Relaxed surfaces of NaNiO2 (C2/m)

Miller indices refer to the conventional cell with roughly a = 5.3 Å, b = 2.8 Å, c = 5.6 Å, beta = 110.8°. A slab's termination, or an adsorbate's site, needn't be the most stable one. Unless it was free, the lattice is the bulk crystal's, which may come from another functional.

A (10-1) slab (8 Na, 8 Ni and 16 O atoms), relaxed in r2SCAN:
32
Lattice="2.8214 0 0 0 6.181 0 0 0 30.6616" pbc="T T F"
Na 0 0.386 7.338
O 1.411 4.707 7.453
O 1.411 2.218 7.588
Ni 0 3.479 7.61
Ni 1.411 2.003 9.72
O 0 3.273 9.664
Na 1.411 5.133 9.718
O 0 0.752 9.789
O 1.411 1.819 11.896
Ni 0 0.557 11.968
Na 0 3.649 11.971
O 1.411 5.474 12.038
O 0 0.366 14.137
Na 1.411 2.193 14.209
Ni 1.411 5.284 14.212
O 0 4.021 14.287
Ni 0 3.831 16.449
O 1.411 5.094 16.375
Na 0 0.741 16.452
O 1.411 2.568 16.524
O 0 3.641 18.623
Ni 1.411 2.377 18.694
Na 1.411 5.467 18.69
O 0 1.116 18.765
Ni 0 0.932 20.942
O 1.411 2.182 20.872
Na 0 3.982 20.944
O 1.411 5.842 20.998
O 0 0.716 23.074
Ni 1.411 5.637 23.052
O 0 4.408 23.209
Na 1.411 2.549 23.324
